Relaxed surfaces of La2Ir2O7 (Imma)

Miller indices refer to the conventional cell with roughly a = 7.4 Å, b = 10.4 Å, c = 7.6 Å. A slab's termination, or an adsorbate's site, needn't be the most stable one. Unless it was free, the lattice is the bulk crystal's, which may come from another functional.

A (011) slab (8 Ir, 8 La and 28 O atoms, net moment 2.7 μB), relaxed in r2SCAN with the first 19 atoms held:
44
Lattice="7.4057 0 0 -3.6836 6.4246 0 0 0 26.4516" pbc="T T F"
O -2.176 5.551 11.179
O 3.831 0.296 11.55
O 5.371 2.954 11.55
Ir 1.998 0.988 11.899
Ir 5.701 0.988 11.899
La 0.156 4.2 11.899
Ir 3.859 4.2 11.899
O 0.165 1.679 12.248
O 2.347 5.446 12.248
O 2.488 2.849 12.619
O 2.136 0.542 13.832
O 4.314 4.302 13.832
O 5.667 1.007 13.929
O -0.018 4.301 14.166
La 0.185 2.038 14.905
La 3.888 2.038 14.905
Ir -1.656 5.25 14.905
La 2.047 5.25 14.905
O -3.295 6.199 15.644
O 0.545 2.214 7.944
O 2.072 4.851 7.944
O 3.509 2.258 8.022
O -1.726 5.291 8.042
La -1.781 3.16 8.815
Ir 1.94 3.167 8.817
La 0.094 6.398 8.815
La -3.49 6.312 9.034
O 0.339 4.094 9.661
O 5.729 0.971 9.851
O 1.913 1.457 9.979
O 3.41 4.04 9.979
O 2.052 3.102 15.894
O -1.744 3.486 15.871
O -0.169 6.204 15.871
O 5.326 1.205 17.024
O 0.281 2.272 17.658
Ir -1.543 3.072 17.747
O 1.891 5.051 17.658
Ir 0.29 6.235 17.747
Ir 2.213 3.008 17.844
La -3.187 6.137 17.938
O 2.545 1.1 18.208
O 4.034 3.67 18.208
O -1.047 4.897 18.431

A (001) slab (24 Ir, 24 La and 84 O atoms), relaxed in r2SCAN with the first 54 atoms held:
132
Lattice="7.425 0 0 0 21.0302 0 0 0 26.1236" pbc="T T F"
O 0 7.891 10.976
O 0 18.406 10.976
O 2.173 6.499 11.484
O 5.252 6.499 11.484
O 2.177 9.272 11.485
O 5.248 9.272 11.485
O 2.173 17.014 11.484
O 5.252 17.014 11.484
O 2.177 19.787 11.485
O 5.248 19.787 11.485
La 0 -0.001 11.926
Ir 3.712 -0.001 11.926
La 0 5.257 11.926
Ir 3.712 5.257 11.926
La 0 10.514 11.926
Ir 3.712 10.514 11.926
La 0 15.772 11.926
Ir 3.712 15.772 11.926
O 2.177 1.242 12.367
O 5.248 1.242 12.367
O 2.173 4.015 12.368
O 5.252 4.015 12.368
O 2.177 11.757 12.367
O 5.248 11.757 12.367
O 2.173 14.53 12.368
O 5.252 14.53 12.368
O 0 2.622 12.876
O 0 13.138 12.876
O 3.712 6.388 13.615
O 3.712 9.386 13.613
O 3.712 16.903 13.615
O 3.712 19.901 13.613
Ir 1.856 2.628 13.758
Ir 5.569 2.628 13.758
La 1.856 7.885 13.758
La 5.569 7.885 13.758
Ir 1.856 13.143 13.758
Ir 5.569 13.143 13.758
La 1.856 18.401 13.758
La 5.569 18.401 13.758
O 0 6.385 13.902
O 0 9.383 13.901
O 0 16.9 13.902
O 0 19.898 13.901
O 3.712 2.633 14.64
O 3.712 13.148 14.64
O 1.54 1.241 15.148
O 5.885 1.241 15.148
O 1.536 4.014 15.149
O 5.889 4.014 15.149
O 1.54 11.756 15.148
O 5.885 11.756 15.148
O 1.536 14.529 15.149
O 5.889 14.529 15.149
O 1.662 1.047 7.996
O 5.763 1.047 7.996
O 1.666 4.212 8
O 5.759 4.212 8
O 1.662 11.562 7.996
O 5.763 11.562 7.996
O 1.666 14.727 8
O 5.759 14.727 8
La 3.712 5.579 8.281
La 3.712 10.19 8.283
La 3.712 16.095 8.28
La 3.712 20.705 8.283
Ir 0 0.025 8.475
Ir 0 5.234 8.478
Ir 0 10.54 8.475
Ir 0 15.749 8.478
O 1.399 6.554 8.752
O 6.026 6.554 8.752
O 1.401 9.22 8.751
O 6.024 9.22 8.751
O 1.399 17.07 8.752
O 6.026 17.07 8.752
O 1.401 19.735 8.751
O 6.024 19.735 8.751
O 3.712 7.884 9.209
O 3.712 18.399 9.209
La 1.917 2.628 9.799
La 5.508 2.628 9.799
La 1.917 13.143 9.799
La 5.508 13.143 9.799
O 0 1.255 9.977
O 0 4 9.978
O 0 11.77 9.977
O 0 14.515 9.978
O 3.712 0.971 10.108
O 3.712 4.289 10.115
Ir 1.801 7.887 10.097
Ir 5.624 7.887 10.097
O 3.712 11.486 10.108
O 3.712 14.804 10.115
Ir 1.801 18.402 10.097
Ir 5.624 18.402 10.097
La 3.712 0.121 15.616
La 3.712 5.134 15.616
La 3.712 10.636 15.616
La 3.712 15.649 15.616
Ir 0 0.145 15.72
Ir 0 5.114 15.72
Ir 0 10.66 15.72
Ir 0 15.629 15.72
O 3.712 7.89 16.072
O 3.712 18.405 16.071
O 1.538 6.138 16.403
O 5.887 6.138 16.403
O 1.537 9.64 16.412
O 5.888 9.64 16.412
O 1.538 16.653 16.403
O 5.887 16.653 16.403
O 1.537 20.155 16.412
O 5.888 20.155 16.412
Ir 1.695 7.888 16.917
Ir 5.73 7.888 16.917
Ir 1.695 18.403 16.917
Ir 5.73 18.403 16.917
O 0 1.177 17.39
La 1.861 2.63 17.402
La 5.564 2.63 17.402
O 0 4.086 17.392
O 0 11.693 17.39
La 1.861 13.145 17.402
La 5.564 13.145 17.402
O 0 14.601 17.392
O 3.712 1.236 17.545
O 3.712 4.026 17.547
O 3.712 11.751 17.545
O 3.712 14.542 17.547
O 0 7.885 17.745
O 0 18.4 17.745

A (121) slab (24 Ir, 24 La and 84 O atoms, net moment 2.5 μB), relaxed in r2SCAN with the first 52 atoms held:
132
Lattice="12.7379 0 0 -4.2373 12.1306 0 0 0 26.7478" pbc="T T F"
O 10.492 4.562 11.378
O 2.005 10.627 11.378
O 5.738 1.071 11.523
O 9.988 7.136 11.523
O 10.112 1.984 11.738
O 1.625 8.05 11.738
O 7.345 3.694 11.796
O -1.143 9.759 11.796
La 3.298 0.01 11.854
Ir 9.667 0.01 11.854
O 3.501 2.392 11.912
Ir -0.946 3.043 11.854
Ir 5.423 3.043 11.854
Ir 1.179 6.075 11.854
La 7.548 6.075 11.854
O 7.751 8.457 11.912
Ir -3.065 9.108 11.854
Ir 3.304 9.108 11.854
O 0.734 4.101 11.971
O 4.984 10.167 11.971
O 5.108 5.015 12.186
O -3.379 11.08 12.186
O 0.354 1.524 12.331
O 4.604 7.589 12.331
O 2.522 5.536 13.274
O 6.773 11.601 13.274
O 8.676 0.665 13.504
O 0.189 6.73 13.504
Ir 0.136 0.012 13.706
La 6.505 0.012 13.706
O 6.003 2.507 13.718
La 2.261 3.045 13.706
La 8.63 3.045 13.706
O 11.257 3.583 13.693
La -1.983 6.078 13.706
Ir 4.386 6.078 13.706
O -2.484 8.572 13.718
La 0.143 9.11 13.706
La 6.512 9.11 13.706
O 2.769 9.648 13.693
O 8.584 5.425 13.907
O 0.096 11.491 13.907
O 2 0.554 14.138
O 6.25 6.619 14.138
O 4.169 4.566 15.081
O 8.419 10.631 15.081
O 12.152 1.075 15.225
O 3.665 7.141 15.225
O 3.789 1.988 15.441
O 8.039 8.054 15.441
O 1.022 3.698 15.499
O 5.272 9.763 15.499
La 9.743 0.1 7.822
O 9.745 2.595 7.832
O 5.176 9.948 7.8
O 11.801 1.052 8.011
O 0.704 3.708 8.02
La 0.553 5.952 8.21
O 1.815 8.209 8.226
Ir 11.541 2.973 8.289
Ir 3.288 9.421 8.347
O -1.502 4.948 8.512
O 3.287 11.313 8.536
O 5.661 7.081 8.583
O 4.025 1.747 8.829
O 3.907 4.331 8.836
Ir 7.3 6.22 8.84
O 8.191 7.899 8.823
O -1.761 7.73 8.94
O -1.601 10.31 8.861
O 8.294 10.443 8.906
Ir -0.875 12.106 8.853
O 6.763 1.751 8.989
O 6.62 4.459 8.984
Ir 5.341 3.07 9.103
Ir -3.109 9.132 9.057
O 0.835 11.361 9.059
O 1.848 0.704 9.722
O 8.864 5.465 9.672
La 6.303 9.229 9.744
La 8.701 3.042 9.941
La 2.107 3.111 9.855
Ir 6.589 0.052 10.024
O -0.338 2.633 10.034
O 3.857 8.605 10.007
La 0.292 9.083 9.952
O 6.075 11.591 10.002
O 1.986 5.533 10.063
Ir -2.037 6.071 10.065
La 4.15 6.169 10.221
La 12.454 0.212 10.341
O -0.177 6.63 10.473
O 8.262 0.753 10.7
Ir 5.446 3.07 15.499
Ir -3.039 9.098 15.538
Ir 3.334 0.027 15.551
O 7.124 4.12 15.611
Ir 7.6 6.081 15.587
Ir 3.385 9.115 15.638
Ir -0.923 3.078 15.667
O -1.331 10.144 15.723
La 9.704 0.061 15.815
O -1.945 7.429 15.795
O 1.42 8.639 15.837
O 6.762 1.534 15.909
O 9.822 2.555 15.884
O -1.152 5.072 15.939
O 3.094 11.067 15.884
La 1.089 6.146 15.958
O 0.53 11.631 16.749
O 9.036 5.415 16.786
La 4.572 5.989 17.087
La -3.894 11.974 17.089
O 2.448 0.666 17.245
O -0.392 2.535 17.338
O 6.721 6.703 17.302
O 3.942 8.558 17.32
Ir 6.537 0.06 17.396
La 2.652 3.003 17.375
O 4.987 3.635 17.37
Ir -2.105 6.259 17.383
La 6.826 9.048 17.387
O 9.164 9.596 17.397
La 7.958 2.955 17.481
O 2.463 5.23 17.595
O -0.221 7.142 17.647
La 0.143 9.392 17.608
O 6.734 11.289 17.553
O 8.372 0.663 17.7
O 6.097 1.405 18.541
O 2.075 10.706 18.466
O 10.43 6.465 19.065
